Relaxed structures from a DFT study of the etch step (*F)2(*O)2(*OH)GaF → the surface without it + GaF3(g) (GaF3 leaving; once the site has reacted with 3 HF) on bare amorphous InGaZnO4

They can include metastable forms and reference structures, such as a clean host or a free molecule. Learned potentials proposed many of the starting structures, and made any amorphous part.

A slab (F3Ga12H9In12O51Zn12), relaxed in r2SCAN+rVV10 with the first 49 atoms held:
99
Lattice="10.829 0 0 0.3179 10.7511 0 0 0 25" pbc="T T F"
H 6.159 1.301 6.038
H 9.985 6.903 6
O 6.706 1.677 6.732
H 1.831 8.44 6.737
O 10.09 6.826 6.95
O 8.868 9.608 7.05
H 6.772 5.285 7.134
O 2.513 8.651 7.381
H 3.297 10.146 7.561
Zn 3.717 7.121 7.902
Zn 6.086 3.032 8.03
O 6.423 4.947 7.963
O 2.601 5.678 8.016
In 7.698 0.346 8.124
Zn 0.766 6.134 8.088
Ga 9.493 8.29 8.071
O 3.888 10.652 8.162
O 5.386 7.717 8.442
O 4.489 2.702 9.114
O 0.259 7.92 9.051
O 1.716 3.176 9.243
Zn 1.709 9.127 9.236
Ga 4.83 9.322 9.173
O 7.258 2.042 9.269
In 2.622 1.39 9.402
H 9.552 5.044 9.396
O 10.501 5.272 9.447
O 6.345 10.305 9.376
O 8.415 7.617 9.45
In 3.377 4.463 9.578
In 6.727 6.307 9.645
O 9.246 10.389 9.787
O 0.994 0.127 9.881
O 3.435 8.629 10.243
In 5.629 1.426 10.6
O 8.09 4.944 10.619
O 4.987 5.459 10.582
Ga 10.218 0.599 10.681
O 9.913 2.411 10.734
Zn 8.079 2.971 10.749
In 10.23 7.105 10.838
In 7.68 9.351 10.783
In 0.573 3.853 10.89
O 3.678 0.929 11.12
O 2.184 5.177 11.183
Zn 4.381 7.154 11.381
O 6.287 7.765 11.385
O 6.467 2.804 11.964
Zn 2.419 8.977 11.968
O 0.615 8.443 11.923
O 6.584 0.072 11.996
O 1.521 2.39 12.239
O 10.392 5.51 12.205
O 8.849 8.295 12.167
Zn 5.632 4.533 12.285
Ga 8.658 4.98 12.439
O 9.978 0.35 12.561
Ga 2.903 1.225 12.817
O 3.234 7.277 12.899
Ga 10.234 9.283 13.007
O 7.094 5.697 13.126
Ga 7.059 7.574 13.121
In 2.39 5.325 13.255
O 2.929 10.195 13.29
O 8.999 3.481 13.508
In 6.401 1.212 13.64
In 10.749 2.231 13.588
O 4.285 4.549 13.683
O 4.364 1.686 13.869
O 5.697 8.369 14.279
Zn 3.785 8.411 14.409
O 0.996 4.078 14.538
O 8.25 7.922 14.542
O 1.479 1.433 14.755
H 7.175 5.499 14.795
O 10.694 9.518 14.814
Ga 4.711 3.228 14.91
O 6.571 2.831 14.989
Zn 1.896 10.377 14.998
F 1.808 6.362 15.099
Ga 8.266 3.484 15.237
O 7.426 10.677 15.193
Zn 9.285 10.673 15.325
O 9.392 1.81 15.496
Ga 6.922 8.949 15.537
O 7.673 5.288 15.628
Zn 0.842 8.045 15.826
O 2.536 8.842 15.824
Ga 0.37 5.187 15.874
Ga 8.498 6.923 16.111
H 10.035 1.9 16.26
In 1.961 2.752 16.281
O 10.325 6.749 16.267
F 9.67 4.099 16.425
O 3.884 3.164 16.475
O 7.484 8.107 17.048
F 0.43 1.839 17.299
O 1.335 4.565 17.336
H 0.744 4.32 18.058

A slab (F3Ga12H9In12O51Zn12), relaxed in r2SCAN+rVV10 with the first 49 atoms held:
99
Lattice="10.829 0 0 0.3179 10.7511 0 0 0 25" pbc="T T F"
H 6.159 1.301 6.038
H 9.985 6.903 6
O 6.706 1.677 6.732
H 1.831 8.44 6.737
O 10.09 6.826 6.95
O 8.868 9.608 7.05
H 6.772 5.285 7.134
O 2.513 8.651 7.381
H 3.297 10.146 7.561
Zn 3.717 7.121 7.902
Zn 6.086 3.032 8.03
O 6.423 4.947 7.963
O 2.601 5.678 8.016
In 7.698 0.346 8.124
Zn 0.766 6.134 8.088
Ga 9.493 8.29 8.071
O 3.888 10.652 8.162
O 5.386 7.717 8.442
O 4.489 2.702 9.114
O 0.259 7.92 9.051
O 1.716 3.176 9.243
Zn 1.709 9.127 9.236
Ga 4.83 9.322 9.173
O 7.258 2.042 9.269
In 2.622 1.39 9.402
H 9.552 5.044 9.396
O 10.501 5.272 9.447
O 6.345 10.305 9.376
O 8.415 7.617 9.45
In 3.377 4.463 9.578
In 6.727 6.307 9.645
O 9.246 10.389 9.787
O 0.994 0.127 9.881
O 3.435 8.629 10.243
In 5.629 1.426 10.6
O 8.09 4.944 10.619
O 4.987 5.459 10.582
Ga 10.218 0.599 10.681
O 9.913 2.411 10.734
Zn 8.079 2.971 10.749
In 10.23 7.105 10.838
In 7.68 9.351 10.783
In 0.573 3.853 10.89
O 3.678 0.929 11.12
O 2.184 5.177 11.183
Zn 4.381 7.154 11.381
O 6.287 7.765 11.385
O 6.467 2.804 11.964
Zn 2.419 8.977 11.968
O 0.601 8.487 11.888
O 6.577 0.073 11.995
O 10.385 5.495 12.186
O 8.841 8.296 12.187
O 1.517 2.39 12.268
Zn 5.627 4.536 12.301
Ga 8.653 4.976 12.439
O 9.968 0.364 12.565
Ga 2.904 1.224 12.805
O 3.249 7.287 12.896
Ga 10.233 9.295 13.014
O 7.094 5.694 13.136
Ga 7.063 7.574 13.127
In 2.377 5.347 13.236
O 2.893 10.212 13.304
O 9.015 3.492 13.532
In 6.387 1.222 13.634
In 10.748 2.223 13.614
O 4.271 4.567 13.7
O 4.349 1.695 13.864
O 5.682 8.389 14.262
Zn 3.772 8.423 14.406
F 1.164 6.627 14.525
O 1.066 4.115 14.565
O 8.228 7.91 14.576
O 10.652 9.56 14.826
O 1.401 1.437 14.861
Ga 4.688 3.23 14.92
H 7.137 5.507 14.851
O 6.553 2.85 14.974
Zn 1.9 10.379 15.034
Ga 8.246 3.499 15.248
O 7.404 10.693 15.187
Zn 9.261 10.723 15.347
Ga 6.894 8.968 15.531
O 9.347 1.849 15.57
O 7.64 5.292 15.676
Ga 0.303 5.301 15.773
O 2.488 8.785 15.81
Zn 0.734 8.105 15.867
Ga 8.441 6.945 16.175
H 10.003 1.975 16.321
In 1.926 2.866 16.294
F 9.709 4.163 16.357
O 10.258 6.799 16.425
O 3.88 3.125 16.49
O 1.487 4.859 17.138
O 7.393 8.134 17.066
F 0.39 2.067 17.375
H 1.106 4.905 18.021

A slab (F3Ga12H9In12O51Zn12), relaxed in r2SCAN+rVV10 with the first 49 atoms held:
99
Lattice="10.829 0 0 0.3179 10.7511 0 0 0 25" pbc="T T F"
H 6.159 1.301 6.038
H 9.985 6.903 6
O 6.706 1.677 6.732
H 1.831 8.44 6.737
O 10.09 6.826 6.95
O 8.868 9.608 7.05
H 6.772 5.285 7.134
O 2.513 8.651 7.381
H 3.297 10.146 7.561
Zn 3.717 7.121 7.902
Zn 6.086 3.032 8.03
O 6.423 4.947 7.963
O 2.601 5.678 8.016
In 7.698 0.346 8.124
Zn 0.766 6.134 8.088
Ga 9.493 8.29 8.071
O 3.888 10.652 8.162
O 5.386 7.717 8.442
O 4.489 2.702 9.114
O 0.259 7.92 9.051
O 1.716 3.176 9.243
Zn 1.709 9.127 9.236
Ga 4.83 9.322 9.173
O 7.258 2.042 9.269
In 2.622 1.39 9.402
H 9.552 5.044 9.396
O 10.501 5.272 9.447
O 6.345 10.305 9.376
O 8.415 7.617 9.45
In 3.377 4.463 9.578
In 6.727 6.307 9.645
O 9.246 10.389 9.787
O 0.994 0.127 9.881
O 3.435 8.629 10.243
In 5.629 1.426 10.6
O 8.09 4.944 10.619
O 4.987 5.459 10.582
Ga 10.218 0.599 10.681
O 9.913 2.411 10.734
Zn 8.079 2.971 10.749
In 10.23 7.105 10.838
In 7.68 9.351 10.783
In 0.573 3.853 10.89
O 3.678 0.929 11.12
O 2.184 5.177 11.183
Zn 4.381 7.154 11.381
O 6.287 7.765 11.385
O 6.467 2.804 11.964
Zn 2.419 8.977 11.968
O 0.58 8.53 11.856
O 6.535 0.061 12.018
O 10.388 5.469 12.145
O 8.81 8.274 12.203
O 1.519 2.287 12.315
Zn 5.663 4.554 12.279
Ga 8.663 4.973 12.424
O 9.893 0.351 12.498
Ga 2.965 1.214 12.771
O 3.229 7.352 12.903
Ga 10.194 9.279 13.032
Ga 7.071 7.537 13.142
O 7.134 5.662 13.187
In 2.327 5.47 13.273
O 2.861 10.252 13.341
O 8.916 3.338 13.356
In 10.657 2.097 13.527
O 4.211 4.557 13.575
In 6.415 1.199 13.68
O 4.343 1.682 13.924
O 0.784 4.107 14.257
O 5.687 8.425 14.268
F 10.751 6.988 14.431
Zn 3.767 8.508 14.423
O 8.23 7.902 14.614
O 10.616 9.777 14.723
Ga 4.678 3.314 14.839
O 6.505 2.96 14.967
Zn 1.765 10.406 14.971
Ga 8.196 3.566 15.053
O 0.976 1.464 15.213
O 7.453 10.709 15.268
Ga 10.911 5.43 15.431
O 1.997 5.86 15.488
Ga 6.931 8.968 15.539
O 8.954 5.134 15.663
O 2.339 8.721 15.729
Zn 8.99 0.037 15.848
O 9.149 2.09 15.794
In 1.906 3.171 15.846
H 2.271 6.748 15.787
Ga 8.424 6.851 16.12
Zn 0.446 8.521 16.132
H 9.866 2.37 16.38
O 3.782 3.32 16.391
F 0.342 4.124 16.898
F 10.25 6.901 16.872
O 7.284 7.914 17.028
O 10.179 9.768 17.255
H 9.655 9.423 17.984

A slab (F3Ga12H9In12O51Zn12), relaxed in r2SCAN+rVV10 with the first 49 atoms held:
99
Lattice="10.829 0 0 0.3179 10.7511 0 0 0 27.5" pbc="T T F"
H 6.159 1.301 6.038
H 9.985 6.903 6
O 6.706 1.677 6.732
H 1.831 8.44 6.737
O 10.09 6.826 6.95
O 8.868 9.608 7.05
H 6.772 5.285 7.134
O 2.513 8.651 7.381
H 3.297 10.146 7.561
Zn 3.717 7.121 7.902
Zn 6.086 3.032 8.03
O 6.423 4.947 7.963
O 2.601 5.678 8.016
In 7.698 0.346 8.124
Zn 0.766 6.134 8.088
Ga 9.493 8.29 8.071
O 3.888 10.652 8.162
O 5.386 7.717 8.442
O 4.489 2.702 9.114
O 0.259 7.92 9.051
O 1.716 3.176 9.243
Zn 1.709 9.127 9.236
Ga 4.83 9.322 9.173
O 7.258 2.042 9.269
In 2.622 1.39 9.402
H 9.552 5.044 9.396
O 10.501 5.272 9.447
O 6.345 10.305 9.376
O 8.415 7.617 9.45
In 3.377 4.463 9.578
In 6.727 6.307 9.645
O 9.246 10.389 9.787
O 0.994 0.127 9.881
O 3.435 8.629 10.243
In 5.629 1.426 10.6
O 8.09 4.944 10.619
O 4.987 5.459 10.582
Ga 10.218 0.599 10.681
O 9.913 2.411 10.734
Zn 8.079 2.971 10.749
In 10.23 7.105 10.838
In 7.68 9.351 10.783
In 0.573 3.853 10.89
O 3.678 0.929 11.12
O 2.184 5.177 11.183
Zn 4.381 7.154 11.381
O 6.287 7.765 11.385
O 6.467 2.804 11.964
Zn 2.419 8.977 11.968
O 0.58 8.53 11.857
O 6.537 0.062 12.017
O 10.387 5.47 12.146
O 8.81 8.274 12.204
O 1.519 2.289 12.317
Zn 5.664 4.555 12.28
Ga 8.663 4.971 12.424
O 9.891 0.351 12.498
Ga 2.965 1.215 12.77
O 3.229 7.353 12.903
Ga 10.194 9.28 13.032
Ga 7.073 7.537 13.142
O 7.134 5.662 13.186
In 2.327 5.47 13.273
O 2.856 10.255 13.34
O 8.916 3.337 13.357
In 10.656 2.095 13.528
O 4.21 4.556 13.576
In 6.418 1.202 13.678
O 4.345 1.682 13.923
O 0.784 4.109 14.257
O 5.687 8.426 14.266
F 10.753 6.994 14.437
Zn 3.767 8.505 14.426
O 8.23 7.902 14.613
O 10.616 9.78 14.723
Ga 4.678 3.312 14.839
O 6.506 2.962 14.966
Zn 1.768 10.408 14.973
Ga 8.197 3.566 15.054
O 0.975 1.466 15.216
O 7.453 10.71 15.268
Ga 10.909 5.43 15.431
O 1.997 5.859 15.49
Ga 6.93 8.969 15.538
O 8.955 5.135 15.662
O 2.341 8.722 15.731
O 9.147 2.09 15.797
In 1.905 3.174 15.846
H 2.272 6.746 15.794
Zn 8.989 0.036 15.851
Ga 8.424 6.853 16.12
Zn 0.445 8.521 16.126
H 9.867 2.367 16.38
O 3.782 3.317 16.392
F 0.342 4.126 16.9
F 10.246 6.902 16.874
O 7.285 7.919 17.028
O 10.177 9.764 17.254
H 9.651 9.415 17.979

A slab (Ga11H9In12O51Zn12), relaxed in r2SCAN+rVV10 with the first 49 atoms held:
95
Lattice="10.829 0 0 0.3179 10.7511 0 0 0 27.5" pbc="T T F"
H 6.159 1.301 6.038
H 9.985 6.903 6
O 6.706 1.677 6.732
H 1.831 8.44 6.737
O 10.09 6.826 6.95
O 8.868 9.608 7.05
H 6.772 5.285 7.134
O 2.513 8.651 7.381
H 3.297 10.146 7.561
Zn 3.717 7.121 7.902
Zn 6.086 3.032 8.03
O 6.423 4.947 7.963
O 2.601 5.678 8.016
In 7.698 0.346 8.124
Zn 0.766 6.134 8.088
Ga 9.493 8.29 8.071
O 3.888 10.652 8.162
O 5.386 7.717 8.442
O 4.489 2.702 9.114
O 0.259 7.92 9.051
O 1.716 3.176 9.243
Zn 1.709 9.127 9.236
Ga 4.83 9.322 9.173
O 7.258 2.042 9.269
In 2.622 1.39 9.402
H 9.552 5.044 9.396
O 10.501 5.272 9.447
O 6.345 10.305 9.376
O 8.415 7.617 9.45
In 3.377 4.463 9.578
In 6.727 6.307 9.645
O 9.246 10.389 9.787
O 0.994 0.127 9.881
O 3.435 8.629 10.243
In 5.629 1.426 10.6
O 8.09 4.944 10.619
O 4.987 5.459 10.582
Ga 10.218 0.599 10.681
O 9.913 2.411 10.734
Zn 8.079 2.971 10.749
In 10.23 7.105 10.838
In 7.68 9.351 10.783
In 0.573 3.853 10.89
O 3.678 0.929 11.12
O 2.184 5.177 11.183
Zn 4.381 7.154 11.381
O 6.287 7.765 11.385
O 6.467 2.804 11.964
Zn 2.419 8.977 11.968
O 0.575 8.53 11.815
O 6.511 0.051 12.026
O 1.464 2.204 12.207
O 10.365 5.488 12.182
Zn 5.624 4.539 12.276
O 8.786 8.299 12.26
O 9.865 0.379 12.5
Ga 8.645 4.935 12.472
Ga 2.93 1.211 12.737
O 3.234 7.37 12.896
Ga 10.216 9.326 12.969
Ga 7.085 7.509 13.123
O 7.1 5.633 13.184
In 2.208 5.543 13.271
O 2.776 10.288 13.314
In 10.661 2.152 13.486
O 8.945 3.384 13.524
O 4.184 4.619 13.607
In 6.334 1.064 13.749
O 4.249 1.7 13.961
O 0.995 4.005 14.207
O 5.707 8.416 14.167
Zn 3.795 8.461 14.451
O 8.2 7.636 14.711
O 10.717 9.615 14.668
Ga 4.72 3.353 14.815
O 1.023 6.553 14.84
H 0.362 5.85 14.903
O 6.476 2.784 14.983
Zn 1.775 10.423 15.001
Ga 8.192 3.346 15.242
O 0.817 1.445 15.307
O 7.461 10.519 15.286
In 2.015 3.048 15.642
Ga 6.872 8.817 15.552
O 9.083 1.763 15.837
O 2.545 8.89 15.798
Zn 9.339 10.416 15.817
Zn 0.721 8.159 15.851
H 10.032 1.884 16.029
Ga 7.836 6.44 16.07
O 8.463 4.817 16.242
O 3.78 3.444 16.376
O 6.841 7.64 16.962
O 10.119 8.99 16.99
H 9.986 8.884 17.935

A slab (Ga11H9In12O51Zn12), relaxed in r2SCAN+rVV10 with the first 49 atoms held:
95
Lattice="10.829 0 0 0.3179 10.7511 0 0 0 27.5" pbc="T T F"
H 6.159 1.301 6.038
H 9.985 6.903 6
O 6.706 1.677 6.732
H 1.831 8.44 6.737
O 10.09 6.826 6.95
O 8.868 9.608 7.05
H 6.772 5.285 7.134
O 2.513 8.651 7.381
H 3.297 10.146 7.561
Zn 3.717 7.121 7.902
Zn 6.086 3.032 8.03
O 6.423 4.947 7.963
O 2.601 5.678 8.016
In 7.698 0.346 8.124
Zn 0.766 6.134 8.088
Ga 9.493 8.29 8.071
O 3.888 10.652 8.162
O 5.386 7.717 8.442
O 4.489 2.702 9.114
O 0.259 7.92 9.051
O 1.716 3.176 9.243
Zn 1.709 9.127 9.236
Ga 4.83 9.322 9.173
O 7.258 2.042 9.269
In 2.622 1.39 9.402
H 9.552 5.044 9.396
O 10.501 5.272 9.447
O 6.345 10.305 9.376
O 8.415 7.617 9.45
In 3.377 4.463 9.578
In 6.727 6.307 9.645
O 9.246 10.389 9.787
O 0.994 0.127 9.881
O 3.435 8.629 10.243
In 5.629 1.426 10.6
O 8.09 4.944 10.619
O 4.987 5.459 10.582
Ga 10.218 0.599 10.681
O 9.913 2.411 10.734
Zn 8.079 2.971 10.749
In 10.23 7.105 10.838
In 7.68 9.351 10.783
In 0.573 3.853 10.89
O 3.678 0.929 11.12
O 2.184 5.177 11.183
Zn 4.381 7.154 11.381
O 6.287 7.765 11.385
O 6.467 2.804 11.964
Zn 2.419 8.977 11.968
O 0.591 8.479 11.833
O 6.527 0.036 12.055
O 1.442 2.199 12.166
Zn 5.584 4.46 12.24
O 10.324 5.486 12.187
O 8.796 8.315 12.274
O 9.933 0.342 12.498
Ga 8.614 4.903 12.486
Ga 2.845 1.152 12.703
O 3.288 7.345 12.928
Ga 10.261 9.311 12.986
Ga 7.127 7.637 13.09
In 2.276 5.493 13.287
O 7.089 5.683 13.308
O 2.647 10.256 13.314
In 10.652 2.145 13.463
O 8.92 3.323 13.465
O 4.202 4.444 13.604
In 5.993 0.367 13.99
O 4.1 1.459 14.019
O 5.703 8.827 14.039
O 1.021 3.974 14.182
Zn 3.766 8.519 14.433
O 10.661 9.511 14.718
Ga 4.739 3.093 14.751
O 8.073 7.599 14.755
O 6.394 2.302 14.879
H 0.433 5.808 14.902
O 1.108 6.5 14.86
Zn 1.692 10.404 15.046
Ga 8.058 2.978 15.106
O 0.776 1.44 15.294
Ga 7.321 5.981 15.426
In 2.027 3.008 15.625
O 9.035 1.481 15.706
Ga 6.667 8.538 15.677
O 7.295 10.239 15.73
O 2.551 8.907 15.816
H 9.989 1.627 15.885
Zn 0.766 8.082 15.891
Zn 9.23 10.155 15.913
O 8.106 4.522 16.015
O 3.823 3.29 16.328
O 6.087 6.969 16.358
O 10.216 8.877 17.079
H 10.12 8.73 18.021

A slab (Ga11H9In12O51Zn12), relaxed in r2SCAN+rVV10 with the first 49 atoms held:
95
Lattice="10.829 0 0 0.3179 10.7511 0 0 0 27.5" pbc="T T F"
H 6.159 1.301 6.038
H 9.985 6.903 6
O 6.706 1.677 6.732
H 1.831 8.44 6.737
O 10.09 6.826 6.95
O 8.868 9.608 7.05
H 6.772 5.285 7.134
O 2.513 8.651 7.381
H 3.297 10.146 7.561
Zn 3.717 7.121 7.902
Zn 6.086 3.032 8.03
O 6.423 4.947 7.963
O 2.601 5.678 8.016
In 7.698 0.346 8.124
Zn 0.766 6.134 8.088
Ga 9.493 8.29 8.071
O 3.888 10.652 8.162
O 5.386 7.717 8.442
O 4.489 2.702 9.114
O 0.259 7.92 9.051
O 1.716 3.176 9.243
Zn 1.709 9.127 9.236
Ga 4.83 9.322 9.173
O 7.258 2.042 9.269
In 2.622 1.39 9.402
H 9.552 5.044 9.396
O 10.501 5.272 9.447
O 6.345 10.305 9.376
O 8.415 7.617 9.45
In 3.377 4.463 9.578
In 6.727 6.307 9.645
O 9.246 10.389 9.787
O 0.994 0.127 9.881
O 3.435 8.629 10.243
In 5.629 1.426 10.6
O 8.09 4.944 10.619
O 4.987 5.459 10.582
Ga 10.218 0.599 10.681
O 9.913 2.411 10.734
Zn 8.079 2.971 10.749
In 10.23 7.105 10.838
In 7.68 9.351 10.783
In 0.573 3.853 10.89
O 3.678 0.929 11.12
O 2.184 5.177 11.183
Zn 4.381 7.154 11.381
O 6.287 7.765 11.385
O 6.467 2.804 11.964
Zn 2.419 8.977 11.968
O 0.581 8.468 11.828
O 6.557 0.065 12.021
O 1.419 2.29 12.164
Zn 5.558 4.444 12.215
O 10.313 5.481 12.193
O 8.787 8.332 12.325
O 9.896 0.363 12.5
Ga 8.605 4.891 12.487
Ga 2.784 1.182 12.666
O 3.308 7.31 12.963
Ga 10.293 9.337 12.99
Ga 7.136 7.671 13.078
O 7.027 5.685 13.225
O 2.351 10.376 13.176
In 2.269 5.443 13.294
In 10.65 2.135 13.493
O 8.927 3.366 13.555
O 4.234 4.439 13.64
In 5.927 0.306 13.94
O 5.75 8.896 13.918
O 4.007 1.428 14.024
O 1.043 3.931 14.256
Zn 3.931 7.996 14.705
O 10.639 9.476 14.736
O 6.349 2.177 14.823
Ga 4.728 3.037 14.751
O 1.133 6.469 14.877
O 7.931 7.451 14.855
H 0.499 5.743 14.969
Zn 1.768 10.322 15.005
Ga 7.965 2.943 15.116
Ga 6.902 5.891 15.224
O 0.751 1.355 15.316
In 2.048 2.874 15.65
Ga 6.592 8.539 15.602
O 8.986 1.496 15.765
O 2.602 8.821 15.783
O 7.284 10.191 15.768
H 9.944 1.635 15.917
O 5.517 7.03 15.851
Zn 0.775 8.067 15.889
Zn 9.224 10.133 15.939
O 7.561 4.46 16.006
O 3.836 3.247 16.339
O 10.247 8.868 17.103
H 10.205 8.762 18.054

A slab (Ga11H9In12O51Zn12), relaxed in r2SCAN+rVV10 with the first 49 atoms held:
95
Lattice="10.829 0 0 0.3179 10.7511 0 0 0 27.5" pbc="T T F"
H 6.159 1.301 6.038
H 9.985 6.903 6
O 6.706 1.677 6.732
H 1.832 8.44 6.737
O 10.09 6.826 6.95
O 8.868 9.608 7.05
H 6.772 5.285 7.134
O 2.513 8.651 7.381
H 3.297 10.146 7.561
Zn 3.717 7.121 7.902
Zn 6.086 3.032 8.03
O 6.423 4.947 7.963
O 2.601 5.678 8.016
In 7.698 0.346 8.124
Zn 0.766 6.134 8.088
Ga 9.493 8.29 8.071
O 3.888 10.652 8.162
O 5.386 7.717 8.442
O 4.489 2.702 9.114
O 0.259 7.92 9.051
O 1.716 3.176 9.243
Zn 1.709 9.127 9.236
Ga 4.83 9.322 9.173
O 7.258 2.042 9.269
In 2.622 1.39 9.402
H 9.552 5.044 9.396
O 10.501 5.272 9.447
O 8.415 7.617 9.45
O 6.345 10.305 9.376
In 3.377 4.463 9.578
In 6.727 6.307 9.645
O 9.246 10.39 9.787
O 0.994 0.127 9.881
O 3.435 8.628 10.243
In 5.629 1.426 10.6
O 8.09 4.944 10.619
O 4.987 5.459 10.582
Ga 10.218 0.599 10.681
O 9.913 2.411 10.734
Zn 8.079 2.971 10.749
In 10.23 7.105 10.838
In 7.68 9.351 10.783
In 0.573 3.853 10.89
O 3.678 0.929 11.12
O 2.184 5.177 11.183
Zn 4.381 7.154 11.381
O 6.286 7.765 11.385
O 6.467 2.804 11.964
Zn 2.419 8.978 11.968
O 6.537 0.068 12.001
O 0.594 8.446 11.994
O 1.491 2.18 12.179
O 10.37 5.497 12.157
O 8.828 8.3 12.174
Zn 5.665 4.553 12.288
O 9.913 0.346 12.533
Ga 8.663 4.954 12.455
Ga 2.938 1.186 12.76
O 3.241 7.352 12.924
Ga 7.096 7.502 13.129
Ga 10.177 9.288 13.071
In 2.361 5.445 13.247
O 7.119 5.638 13.166
In 10.682 2.212 13.448
O 2.768 10.262 13.372
O 8.906 3.374 13.471
In 6.38 1.221 13.647
O 4.245 4.554 13.616
O 4.3 1.675 13.919
O 0.922 4.102 14.041
O 5.764 8.404 14.234
Zn 3.88 8.612 14.36
O 8.312 7.793 14.546
Ga 4.691 3.277 14.868
O 10.541 9.698 14.855
O 6.497 2.901 14.976
Zn 1.626 10.39 15.045
Ga 8.167 3.617 15.202
O 7.409 10.661 15.167
O 0.837 1.539 15.258
Zn 8.929 0.196 15.41
Ga 7.035 8.882 15.514
In 1.875 3.343 15.64
O 2.298 5.727 15.645
O 2.559 8.852 15.725
O 9.069 2.047 15.913
H 10.293 8.359 15.918
H 3.206 5.718 15.982
Zn 1.441 7.407 16.029
H 10.014 2.161 16.11
Ga 8.622 6.804 16.141
O 8.668 5.018 16.151
O 3.705 3.329 16.38
O 10.413 7.485 16.369
O 7.464 7.956 17.004

A slab (Ga11H9In12O51Zn12), relaxed in r2SCAN+rVV10 with the first 49 atoms held:
95
Lattice="10.829 0 0 0.3179 10.7511 0 0 0 27.5" pbc="T T F"
H 6.159 1.301 6.038
H 9.985 6.903 6
O 6.706 1.677 6.732
H 1.831 8.44 6.737
O 10.09 6.826 6.95
O 8.868 9.608 7.05
H 6.772 5.285 7.134
O 2.513 8.651 7.381
H 3.297 10.146 7.561
Zn 3.717 7.121 7.902
Zn 6.086 3.032 8.03
O 6.423 4.947 7.963
O 2.601 5.678 8.016
In 7.698 0.346 8.124
Zn 0.766 6.134 8.088
Ga 9.493 8.29 8.071
O 3.888 10.652 8.162
O 5.386 7.717 8.442
O 4.489 2.702 9.114
O 0.259 7.92 9.051
O 1.716 3.176 9.243
Zn 1.709 9.127 9.236
Ga 4.83 9.322 9.173
O 7.258 2.042 9.269
In 2.622 1.39 9.402
H 9.552 5.044 9.396
O 10.501 5.272 9.447
O 6.345 10.305 9.376
O 8.415 7.617 9.45
In 3.377 4.463 9.578
In 6.727 6.307 9.645
O 9.246 10.389 9.787
O 0.994 0.127 9.881
O 3.435 8.629 10.243
In 5.629 1.426 10.6
O 8.09 4.944 10.619
O 4.987 5.459 10.582
Ga 10.218 0.599 10.681
O 9.913 2.411 10.734
Zn 8.079 2.971 10.749
In 10.23 7.105 10.838
In 7.68 9.351 10.783
In 0.573 3.853 10.89
O 3.678 0.929 11.12
O 2.184 5.177 11.183
Zn 4.381 7.154 11.381
O 6.287 7.765 11.385
O 6.467 2.804 11.964
Zn 2.419 8.977 11.968
O 0.606 8.427 11.931
O 6.503 0.043 12.008
O 10.407 5.478 12.167
O 8.823 8.279 12.177
Zn 5.667 4.53 12.266
Ga 8.684 4.958 12.447
O 9.859 0.288 12.475
O 1.467 2.517 12.548
Ga 2.909 1.295 12.745
O 3.277 7.392 12.944
O 7.116 5.6 13.142
Ga 7.082 7.461 13.143
Ga 10.203 9.231 13.053
In 2.373 5.506 13.202
O 2.637 10.39 13.232
O 8.994 3.407 13.467
In 10.507 1.949 13.56
O 4.229 4.542 13.576
In 6.362 1.05 13.74
O 4.297 1.656 13.917
O 5.757 8.303 14.345
O 8.332 7.657 14.548
Zn 3.852 8.399 14.567
O 10.698 9.693 14.729
Ga 4.725 3.279 14.827
O 1.19 4.975 14.773
O 6.5 2.785 14.943
Zn 1.785 10.486 14.972
O 0.931 1.595 15.25
Ga 8.155 3.507 15.161
O 7.52 10.519 15.213
O 9.152 1.882 15.638
In 1.939 3.322 15.624
Ga 7.111 8.754 15.566
H 0.211 6.086 15.783
O 2.474 8.882 15.756
Zn 9.323 10.583 15.902
Ga 8.7 6.651 16.129
H 9.935 2.075 16.172
O 8.466 4.873 16.207
Zn 0.639 8.469 16.239
O 3.769 3.365 16.349
O 10.579 6.782 16.309
O 7.71 7.911 17.055
O 10.331 9.74 17.316
H 9.747 9.288 17.937
